Relaxed surfaces of Sr6Bi3O (Cmc21)

Miller indices refer to the conventional cell with roughly a = 12.9 Å, b = 16.1 Å, c = 7.8 Å. A slab's termination, or an adsorbate's site, needn't be the most stable one. Unless it was free, the lattice is the bulk crystal's, which may come from another functional.

A (110) slab with Sr6O2 beyond the crystal's formula (6 Bi, 4 O and 18 Sr atoms), relaxed in r2SCAN+rVV10:
28
Lattice="7.6744 0 0 0 10.2148 0 0 0 29.692" pbc="T T F"
Sr 4.633 7.384 7.905
O 6.792 7.438 8.453
Sr 0.329 5.55 8.729
Sr 7.617 9.348 9.361
Sr 3.763 0.598 10.464
Bi 2.609 7.524 10.545
Sr 4.004 4.373 10.954
O 3.029 2.37 11.846
Sr 0.67 2.696 12.017
Bi 6.424 10.134 12.636
Sr 0.507 7.21 13.071
Sr 4.357 7.685 13.475
Bi 6.032 4.719 13.658
Sr 4.073 2.052 13.952
Sr 0.236 0.138 15.74
Bi 2.195 7.687 16.034
Sr 0.52 4.72 16.217
Sr 4.344 5.195 16.621
Bi 2.587 2.271 17.056
Sr 4.507 9.71 17.675
O 6.867 10.036 17.846
Sr 0.167 8.033 18.738
Bi 6.446 4.881 19.147
Sr 7.6 1.593 19.227
Sr 3.78 3.057 20.331
Sr 4.166 6.856 20.963
O 2.955 4.968 21.239
Sr 0.795 5.022 21.787

A (110) slab with BiSr18O5 beyond the crystal's formula (22 Bi, 12 O and 60 Sr atoms), relaxed in r2SCAN+rVV10:
94
Lattice="10.2148 0 0 0 15.3487 0 0 0 39.6691" pbc="T T F"
Sr 7.444 2.96 8.078
Sr 7.52 11.029 8.245
O 7.414 8.794 8.47
O 7.503 0.802 8.682
Sr 5.453 7.719 8.686
Sr 5.568 14.987 8.683
Sr 9.241 7.747 9.304
Sr 9.54 0.054 9.355
Bi 7.092 5.205 10.525
Sr 0.841 11.499 10.474
Sr 0.372 4.138 10.654
Sr 4.142 3.448 10.8
Sr 4.575 11.439 11.163
O 2.372 4.647 11.843
Sr 2.82 6.999 11.938
O 2.498 12.25 11.949
Sr 2.655 14.63 12.064
Bi 0.009 8.733 12.525
Bi 10.084 1.307 12.663
Sr 7.184 14.675 12.781
Sr 7.317 7.171 13.149
Sr 7.557 3.294 13.376
Sr 7.898 10.906 13.561
Bi 4.7 1.586 13.666
Bi 4.788 9.224 13.709
Sr 2.021 3.596 13.949
Sr 2.037 11.13 13.981
Sr 0.134 15.089 15.731
Sr 0.133 7.476 15.796
Bi 7.667 5.34 16.025
Bi 7.622 13.202 15.952
Sr 4.712 14.813 16.229
Sr 4.773 7.149 16.329
Sr 5.109 3.289 16.63
Sr 5.241 10.952 16.622
Bi 2.307 5.083 17.018
Bi 2.318 12.713 16.969
Sr 9.685 10.87 17.618
Sr 9.758 3.218 17.662
O 10.02 0.843 17.851
O 10.056 8.522 17.945
Sr 8.033 7.473 18.683
Sr 8.032 15.123 18.68
Bi 4.944 1.203 19.134
Bi 4.933 8.897 19.179
Sr 1.551 7.639 19.325
Sr 1.537 15.307 19.262
Sr 2.826 11.478 20.33
Sr 2.846 3.795 20.404
Bi 9.652 5.04 20.536
Bi 9.664 12.732 20.475
Sr 6.563 3.612 20.956
Sr 6.559 11.317 21.005
O 4.531 12.365 21.719
O 4.579 4.675 21.809
Sr 4.842 7.05 22.022
Sr 4.903 14.713 22.024
Bi 2.064 1.197 22.654
Bi 2.068 8.925 22.676
Sr 9.476 7.124 23.044
Sr 9.363 14.79 23.025
Sr 9.819 10.991 23.338
Sr 9.886 3.297 23.43
Bi 6.975 1.686 23.683
Bi 6.926 9.184 23.656
Sr 4.253 3.566 23.926
Sr 4.239 11.322 23.869
Sr 2.35 7.422 25.721
Sr 2.345 14.984 25.67
Bi 9.816 13.068 25.949
Bi 9.882 5.417 26.001
Sr 6.705 14.74 26.075
Sr 7.03 7.131 26.297
Sr 7.284 11.014 26.525
Sr 7.402 3.152 26.872
Bi 4.508 5.139 26.996
Bi 4.373 12.581 27.13
Sr 1.721 3.127 27.603
O 1.886 0.747 27.707
Sr 1.567 10.838 27.718
O 2.002 8.483 27.823
Sr 10.03 15.276 28.498
Sr 0.221 7.298 28.863
Sr 3.991 7.961 29.026
Bi 7.476 9.039 29.147
Sr 3.565 0.007 29.162
Sr 5.061 3.894 30.312
Sr 5.338 11.591 30.355
Sr 9.031 3.479 30.979
O 7.097 4.643 30.988
Sr 9.127 11.548 30.972
O 7.17 12.63 31.19
Sr 7.079 14.866 31.413
Sr 7.15 6.799 31.6

A (110) slab with BiSr12O3 beyond the crystal's formula (10 Bi, 6 O and 30 Sr atoms), relaxed in r2SCAN+rVV10:
46
Lattice="7.6744 0 0 0 10.2148 0 0 0 39.6691" pbc="T T F"
Sr 4.247 7.427 8.409
Sr 0.042 5.581 8.635
O 6.501 7.48 8.63
Sr 7.403 9.488 9.182
Sr 3.559 0.516 10.72
Sr 3.991 4.37 11.074
O 3.031 2.416 11.99
Sr 0.661 2.791 12.027
Bi 6.567 10.166 12.57
Sr 0.805 7.223 12.678
Sr 4.568 7.751 13.555
Bi 6.156 4.795 13.72
Sr 4.209 2.033 14.015
Sr 0.292 0.104 15.736
Bi 2.282 7.631 15.961
Sr 0.581 4.75 16.263
Sr 4.417 5.153 16.656
Bi 2.644 2.303 17.02
Sr 4.508 9.717 17.643
O 6.877 10.01 17.874
Sr 0.284 8.026 18.683
Bi 6.514 4.944 19.154
Sr 0.069 1.533 19.271
Sr 3.907 2.848 20.399
Bi 2.677 9.653 20.515
Sr 4.121 6.57 20.986
O 3.04 4.586 21.795
Sr 0.671 4.879 22.026
Bi 6.481 2.078 22.649
Sr 0.579 9.443 23.013
Sr 4.418 9.846 23.406
Bi 6.119 6.965 23.708
Sr 4.13 4.277 23.933
Sr 0.371 2.348 25.654
Bi 2.319 9.801 25.949
Sr 0.731 6.845 26.114
Sr 4.642 7.373 26.991
Bi 2.73 4.43 27.099
Sr 4.498 1.59 27.643
O 6.869 1.965 27.679
Sr 0.154 0.011 28.595
Sr 7.397 3.866 28.949
Sr 3.566 5.108 30.488
O 2.664 7.116 31.039
Sr 3.879 9.015 31.034
Sr 0.41 7.169 31.26

A (110) slab with BiSr12O3 beyond the crystal's formula (22 Bi, 10 O and 54 Sr atoms), relaxed in r2SCAN+rVV10:
86
Lattice="7.6744 0 0 0 20.4296 0 0 0 39.6691" pbc="T T F"
Sr 4.666 17.616 7.954
O 6.816 17.708 8.505
Sr 0.363 15.828 8.784
Sr 7.648 19.616 9.411
Sr 3.806 0.657 10.53
Bi 2.657 17.789 10.58
Sr 3.629 10.564 10.759
Sr 3.993 14.516 10.926
Sr 3.851 4.545 11.069
O 2.99 12.53 11.829
O 3.042 2.476 11.868
Sr 0.664 2.749 11.995
Sr 0.622 12.877 12.027
Sr 0.685 7.359 12.744
Bi 6.474 20.387 12.703
Bi 6.411 10.182 12.767
Sr 0.536 17.436 13.08
Sr 4.39 17.928 13.483
Bi 6.118 4.838 13.6
Sr 4.433 7.753 13.629
Bi 6.036 14.948 13.647
Sr 4.154 2.127 13.951
Sr 4.035 12.28 13.978
Sr 0.214 0.142 15.819
Sr 0.27 10.345 15.79
Bi 2.217 17.891 16.039
Bi 2.213 7.635 16.066
Sr 0.542 4.754 16.187
Sr 0.515 14.949 16.238
Sr 4.377 5.152 16.619
Sr 4.363 15.398 16.611
Bi 2.607 2.31 16.988
Bi 2.6 12.549 17.056
Sr 4.44 9.744 17.669
Sr 4.454 19.942 17.663
O 6.809 10.03 17.897
O 6.815 20.253 17.944
Sr 0.185 8.033 18.722
Sr 0.199 18.247 18.73
Bi 6.472 4.921 19.115
Bi 6.448 15.153 19.126
Sr 0.038 1.555 19.318
Sr 0.015 11.757 19.301
Sr 3.875 2.826 20.351
Sr 3.853 13.054 20.369
Bi 2.611 9.658 20.543
Bi 2.635 19.89 20.554
Sr 4.036 6.564 20.939
Sr 4.022 16.778 20.947
O 2.977 4.558 21.725
O 2.972 14.781 21.772
Sr 0.617 4.869 22.006
Sr 0.602 15.067 22
Bi 6.437 12.262 22.613
Bi 6.444 2.071 22.682
Sr 0.525 9.413 23.058
Sr 0.54 19.659 23.05
Sr 4.352 9.862 23.431
Sr 4.38 20.057 23.482
Bi 6.054 6.919 23.63
Bi 6.05 17.175 23.603
Sr 4.052 4.239 23.85
Sr 4.107 14.466 23.88
Sr 0.317 2.255 25.719
Sr 0.198 12.531 25.691
Bi 2.199 9.863 26.022
Sr 0.596 17.058 26.04
Bi 2.28 19.973 26.069
Sr 0.553 6.883 26.186
Sr 4.373 7.375 26.589
Bi 2.573 14.629 26.902
Sr 4.522 17.452 26.925
Bi 2.637 4.423 26.966
Sr 4.459 11.934 27.642
Sr 4.501 1.633 27.674
O 6.879 1.906 27.801
O 6.827 12.281 27.84
Sr 0.014 20.266 28.6
Sr 0.156 10.294 28.743
Sr 7.467 14.246 28.91
Sr 7.643 3.724 29.14
Bi 6.494 7.022 29.089
Sr 3.81 5.195 30.258
Sr 4.2 8.983 30.885
O 2.979 7.103 31.164
Sr 0.828 7.194 31.716

A (110) slab with BiSr6O beyond the crystal's formula (10 Bi, 4 O and 24 Sr atoms), relaxed in r2SCAN+rVV10:
38
Lattice="7.6744 0 0 0 10.2148 0 0 0 34.3174" pbc="T T F"
Sr 3.636 8.414 8.125
Sr 3.814 2.209 8.391
O 2.99 0.163 9.229
Sr 0.63 0.496 9.475
Sr 0.693 5.121 10.059
Bi 6.45 7.979 10.104
Bi 6.097 2.643 10.933
Sr 4.434 5.556 10.927
Sr 4.141 10.116 11.328
Sr 0.292 8.117 13.133
Bi 2.238 5.432 13.397
Sr 0.548 2.562 13.514
Sr 4.384 2.951 13.948
Bi 2.606 0.125 14.348
Sr 4.465 7.545 14.994
O 6.835 7.817 15.244
Sr 0.222 5.83 16.075
Bi 6.485 2.728 16.437
Sr 0.034 9.566 16.623
Sr 3.871 0.649 17.694
Bi 2.648 7.486 17.88
Sr 4.059 4.385 18.242
O 2.998 2.397 19.074
Sr 0.628 2.67 19.323
Bi 6.443 10.089 19.97
Sr 0.547 7.264 20.37
Sr 4.385 7.652 20.804
Bi 6.076 4.783 20.92
Sr 4.129 2.098 21.185
Sr 0.303 0.099 22.99
Sr 0.596 4.659 23.39
Bi 2.26 7.572 23.385
Bi 2.612 2.235 24.213
Sr 4.53 5.094 24.258
Sr 4.467 9.719 24.842
O 6.827 10.051 25.089
Sr 7.652 8.005 25.927
Sr 7.473 1.801 26.193

A (110) slab (12 Bi, 4 O and 24 Sr atoms), relaxed in r2SCAN+rVV10 with the first 20 atoms held:
40
Lattice="7.6744 0 0 0 10.2148 0 0 0 33.439" pbc="T T F"
Sr 3.875 0.645 12.249
Bi 2.619 7.471 12.443
Sr 4.041 4.373 12.854
O 2.976 2.371 13.638
Sr 0.616 2.682 13.888
Bi 6.456 10.107 14.563
Sr 0.546 7.254 14.975
Sr 4.383 7.681 15.319
Bi 6.084 4.725 15.531
Sr 4.041 2.035 15.762
Sr 0.203 0.156 17.677
Bi 2.246 7.681 17.908
Sr 0.546 4.724 18.12
Sr 4.383 5.152 18.464
Bi 2.619 2.298 18.876
Sr 4.453 9.723 19.551
O 6.813 10.035 19.801
Sr 0.203 8.032 20.585
Bi 6.456 4.934 20.996
Sr 0.038 1.546 21.19
Sr 0.514 8.036 7.747
Bi 2.412 5.266 8.078
Sr 0.658 2.482 8.21
Sr 4.449 2.717 8.373
Bi 2.643 0.066 9.048
Sr 4.49 7.506 9.535
O 6.913 7.72 9.722
Sr 0.307 5.773 10.652
Bi 6.444 2.759 10.993
Sr 7.672 9.53 11.153
Sr 3.835 2.876 22.286
Bi 2.607 9.647 22.446
Sr 4.144 6.632 22.787
O 3.076 4.685 23.717
Sr 0.653 4.9 23.904
Bi 6.48 2.124 24.391
Sr 0.612 9.689 25.066
Sr 4.495 9.924 25.229
Bi 6.249 7.139 25.361
Sr 4.351 4.369 25.692

A (110) slab with Sr12O2 beyond the crystal's formula (18 Bi, 8 O and 48 Sr atoms), relaxed in r2SCAN+rVV10:
74
Lattice="10.2148 0 0 0 15.3487 0 0 0 34.3174" pbc="T T F"
Sr 8.444 11.525 8.15
Sr 8.3 5.262 8.283
Sr 2.085 4.006 8.465
Sr 2.276 11.388 8.533
O 0.178 12.15 9.289
O 0.065 4.755 9.4
Sr 0.248 14.513 9.52
Bi 7.979 8.552 9.844
Sr 5.146 14.517 10.077
Sr 4.917 6.905 10.302
Sr 0.597 6.792 10.537
Bi 2.577 1.467 10.68
Sr 5.6 3.106 10.999
Sr 9.768 3.143 11.114
Bi 2.678 9.307 11.146
Sr 5.698 10.76 11.09
Sr 10.011 11.044 11.413
Sr 8.124 15.048 13.135
Sr 7.736 7.478 13.171
Bi 5.331 13.226 13.316
Sr 2.388 14.815 13.428
Sr 2.658 3.285 13.709
Bi 5.329 5.22 13.654
Sr 2.732 7.215 13.802
Bi 0.025 5.308 13.864
Sr 3.005 10.971 14.103
Bi 0.102 12.639 14.403
Sr 7.724 3.195 14.935
Sr 7.441 10.873 14.986
O 7.805 0.824 15.259
O 7.742 8.521 15.352
Sr 5.774 15.181 15.982
Bi 2.694 1.278 16.316
Sr 5.809 7.516 16.311
Sr 9.571 7.597 16.481
Sr 9.561 15.274 16.591
Bi 2.596 8.852 16.657
Sr 0.699 3.77 17.681
Sr 0.573 11.461 17.836
Bi 7.389 12.771 17.758
Bi 7.654 5.087 17.925
Sr 4.446 3.682 18.129
Sr 4.353 11.286 18.211
O 2.448 4.652 19.002
O 2.41 12.386 19.002
Sr 2.763 14.752 19.221
Sr 2.465 7.012 19.507
Bi 10.144 1.147 19.925
Sr 7.232 14.86 20.269
Bi 10.142 9.185 20.54
Sr 7.527 7.138 20.563
Sr 7.45 11.08 20.591
Sr 7.839 3.327 20.832
Bi 4.842 9.087 20.834
Bi 4.892 1.735 20.864
Sr 2.143 3.532 21.136
Sr 2.377 11.38 21.21
Sr 0.195 14.89 22.923
Sr 0.438 7.027 23.235
Bi 7.491 13.177 23.217
Sr 4.457 14.637 23.183
Sr 4.61 6.95 23.424
Bi 7.647 5.335 23.587
Sr 9.571 10.664 23.88
Sr 5.095 3.013 24.147
Sr 5.251 10.775 24.104
Bi 2.208 12.425 24.546
Sr 9.98 3.046 24.747
O 10.03 0.687 25.024
O 10.121 8.609 24.973
Sr 7.916 15.305 25.772
Sr 8.12 7.821 25.904
Sr 1.876 9.108 26.107
Sr 1.773 0.088 26.16
